Relaxed structures: P63/mmc AuSn(0001) on Fm-3m Pt(111)

3 cells of AuSn(0001) on 7 of Pt(111), with [1-100] along [2-31]; the film is strained by −1.9% and −1.9% in the plane and +2.3% along its normal. The learned potential PET-MAD placed the film on the substrate, for up to three pairs of terminations. DFT then relaxed up to 6 Å on each side of the interface, with the rest of the substrate held and the rest of the film rigid, and the same atoms of each slab alone.

The interface (15 Au, 42 Pt and 15 Sn atoms), relaxed in r2SCAN+rVV10:
72
Lattice="-1.3914 7.2298 0 -5.5655 -4.8199 0 0 0 40.32" pbc="T T F"
Pt -5.564 -1.602 7.083
Pt -2.781 -1.602 7.083
Pt -4.172 0.808 7.083
Pt -1.389 0.808 7.083
Pt -5.564 3.218 7.083
Pt -2.781 3.218 7.083
Pt -1.39 5.628 7.083
Pt -5.565 -3.213 9.374
Pt -4.173 -0.803 9.374
Pt -1.391 -0.803 9.374
Pt -5.565 1.607 9.374
Pt -2.782 1.607 9.374
Pt -4.173 4.017 9.374
Pt -1.39 4.017 9.374
Pt -4.174 -2.41 11.626
Pt -5.566 0 11.626
Pt -2.783 0 11.626
Pt 0 0 11.626
Pt -4.174 2.41 11.626
Pt -1.391 2.41 11.626
Pt -2.783 4.82 11.626
Pt -5.557 -1.602 13.876
Pt -2.782 -1.607 13.876
Pt -4.175 0.803 13.872
Pt -1.39 0.808 13.871
Pt -5.565 3.213 13.872
Pt -2.782 3.21 13.867
Pt -1.395 5.627 13.87
Pt -5.541 -3.207 16.144
Pt -1.382 -0.79 16.133
Pt -5.57 1.605 16.139
Pt -2.787 1.596 16.135
Pt -4.169 3.999 16.139
Pt -1.383 4.015 16.112
Pt -4.157 -0.813 16.156
Pt -5.565 -0.006 18.43
Pt -2.764 0.008 18.448
Pt -1.388 2.424 18.386
Pt -2.765 4.835 18.384
Pt -4.154 -2.399 18.508
Pt -6.934 2.423 18.474
Pt -4.173 2.412 18.462
Sn -1.468 3.991 20.575
Au -4.315 0.759 20.735
Au -1.343 1.061 20.729
Au -2.513 -1.677 20.771
Sn -5.505 3.26 20.773
Sn -2.759 0.152 22.85
Au -5.731 -0.466 22.89
Au -5.604 -3.403 23.195
Au -3.135 4.7 23.302
Sn -6.734 1.495 24.675
Sn -4.137 -1.659 24.846
Sn -2.723 2.362 24.795
Au -4.576 0.782 26.179
Au -0.402 1.585 26.179
Au -3.184 4.799 26.179
Sn -2.257 -0.021 27.607
Sn -5.039 3.192 27.607
Sn -0.865 3.995 27.607
Au -4.575 0.784 29.035
Au -0.401 1.587 29.035
Au -3.184 4.8 29.035
Sn -4.11 -1.629 30.497
Sn -2.719 2.388 30.497
Sn -1.328 6.404 30.497
Au -4.573 0.782 31.97
Au -0.399 1.585 31.97
Au -3.182 4.798 31.97
Sn -2.253 -0.022 33.258
Sn -5.036 3.192 33.258
Sn -0.862 3.995 33.258

The strained slab of P63/mmc AuSn(0001) alone (15 Au and 15 Sn atoms), relaxed in r2SCAN+rVV10:
30
Lattice="-1.3914 7.2298 0 -5.5655 -4.8199 0 0 0 25.92" pbc="T T F"
Sn -0.529 2.244 6.549
Au -2.972 3.463 7.12
Sn -2.185 6.191 7.083
Au -3.674 -1.869 7.713
Sn -3.201 0.898 8.079
Au -5.432 2.57 8.337
Au -5.909 -0.338 8.576
Au -0.613 1.661 9.368
Au -3.048 4.907 9.565
Sn -4.194 -1.567 10.793
Sn -6.688 1.625 10.758
Sn -2.801 2.321 10.895
Au -4.559 0.757 12.27
Au -0.384 1.561 12.27
Au -3.167 4.774 12.27
Sn -2.24 -0.046 13.698
Sn -5.022 3.167 13.698
Sn -0.848 3.971 13.698
Au -4.558 0.759 15.126
Au -0.384 1.562 15.126
Au -3.167 4.776 15.126
Sn -4.093 -1.653 16.588
Sn -2.702 2.363 16.588
Sn -1.31 6.38 16.588
Au -4.556 0.757 18.06
Au -0.382 1.56 18.06
Au -3.164 4.774 18.06
Sn -2.236 -0.046 19.349
Sn -5.019 3.167 19.349
Sn -0.845 3.97 19.349

The interface (15 Au, 42 Pt and 15 Sn atoms), relaxed in r2SCAN+rVV10:
72
Lattice="-1.3914 7.2298 0 -5.5655 -4.8199 0 0 0 40.32" pbc="T T F"
Pt -5.564 -1.602 6.967
Pt -2.781 -1.602 6.967
Pt -4.172 0.808 6.967
Pt -1.389 0.808 6.967
Pt -5.564 3.218 6.967
Pt -2.781 3.218 6.967
Pt -1.39 5.628 6.967
Pt -5.565 -3.213 9.258
Pt -4.173 -0.803 9.258
Pt -1.391 -0.803 9.258
Pt -5.565 1.607 9.258
Pt -2.782 1.607 9.258
Pt -4.173 4.017 9.258
Pt -1.39 4.017 9.258
Pt -4.174 -2.41 11.51
Pt -5.566 0 11.51
Pt -2.783 0 11.51
Pt 0 0 11.51
Pt -4.174 2.41 11.51
Pt -1.391 2.41 11.51
Pt -2.783 4.82 11.51
Pt -5.569 -1.603 13.756
Pt -2.786 -1.601 13.754
Pt -4.178 0.808 13.752
Pt -1.392 0.805 13.751
Pt -5.566 3.217 13.753
Pt -2.783 3.221 13.752
Pt -1.392 5.627 13.753
Pt -5.568 -3.22 16.013
Pt -4.182 -0.791 16.015
Pt -1.393 -0.8 16.02
Pt -5.563 1.61 16.021
Pt -2.781 1.611 16.008
Pt -4.164 4.025 16.012
Pt -1.391 4.02 16.025
Pt -5.564 -4.79 18.346
Pt -4.172 -2.402 18.283
Pt -2.792 0.002 18.34
Pt -4.175 2.435 18.337
Pt -1.375 2.414 18.342
Pt -5.548 -0.001 18.358
Pt -2.799 4.822 18.356
Sn -2.79 1.628 20.486
Sn -1.397 5.648 20.493
Sn -4.186 -2.378 20.805
Au -4.663 0.086 21.904
Au -0.511 0.782 21.9
Au -3.194 4.028 21.897
Sn -2.347 -0.77 23.394
Sn -5.12 2.445 23.394
Sn -0.948 3.236 23.394
Au -4.67 0.023 24.804
Au -0.487 0.847 24.804
Au -3.294 4.058 24.802
Sn -4.205 -2.374 26.235
Sn -2.814 1.643 26.235
Sn -1.423 5.659 26.235
Au -4.669 0.036 27.663
Au -0.495 0.84 27.663
Au -3.278 4.053 27.663
Sn -2.345 -0.765 29.108
Sn -5.128 2.448 29.108
Sn -0.954 3.252 29.108
Au -4.664 0.041 30.513
Au -0.49 0.844 30.513
Au -3.273 4.057 30.513
Sn -4.207 -2.374 32.151
Sn -2.816 1.643 32.151
Sn -1.425 5.659 32.151
Au -4.672 0.035 33.388
Au -0.498 0.838 33.388
Au -3.281 4.052 33.388

The strained slab of P63/mmc AuSn(0001) alone (15 Au and 15 Sn atoms), relaxed in r2SCAN+rVV10:
30
Lattice="-1.3914 7.2298 0 -5.5655 -4.8199 0 0 0 25.92" pbc="T T F"
Sn -4.202 -2.378 6.59
Sn -2.809 1.637 6.589
Sn -1.42 5.653 6.589
Au -4.665 0.032 7.892
Au -0.49 0.834 7.891
Au -3.274 4.046 7.892
Sn -2.352 -0.771 9.316
Sn -5.136 2.443 9.319
Sn -0.961 3.246 9.316
Au -4.671 0.033 10.797
Au -0.499 0.837 10.797
Au -3.28 4.051 10.797
Sn -4.199 -2.379 12.217
Sn -2.808 1.637 12.217
Sn -1.416 5.654 12.217
Au -4.663 0.031 13.645
Au -0.489 0.834 13.645
Au -3.272 4.047 13.645
Sn -2.339 -0.77 15.09
Sn -5.122 2.443 15.09
Sn -0.948 3.246 15.09
Au -4.658 0.035 16.495
Au -0.484 0.839 16.495
Au -3.267 4.052 16.495
Sn -4.201 -2.379 18.133
Sn -2.81 1.637 18.133
Sn -1.418 5.654 18.133
Au -4.666 0.03 19.37
Au -0.492 0.833 19.37
Au -3.274 4.046 19.37
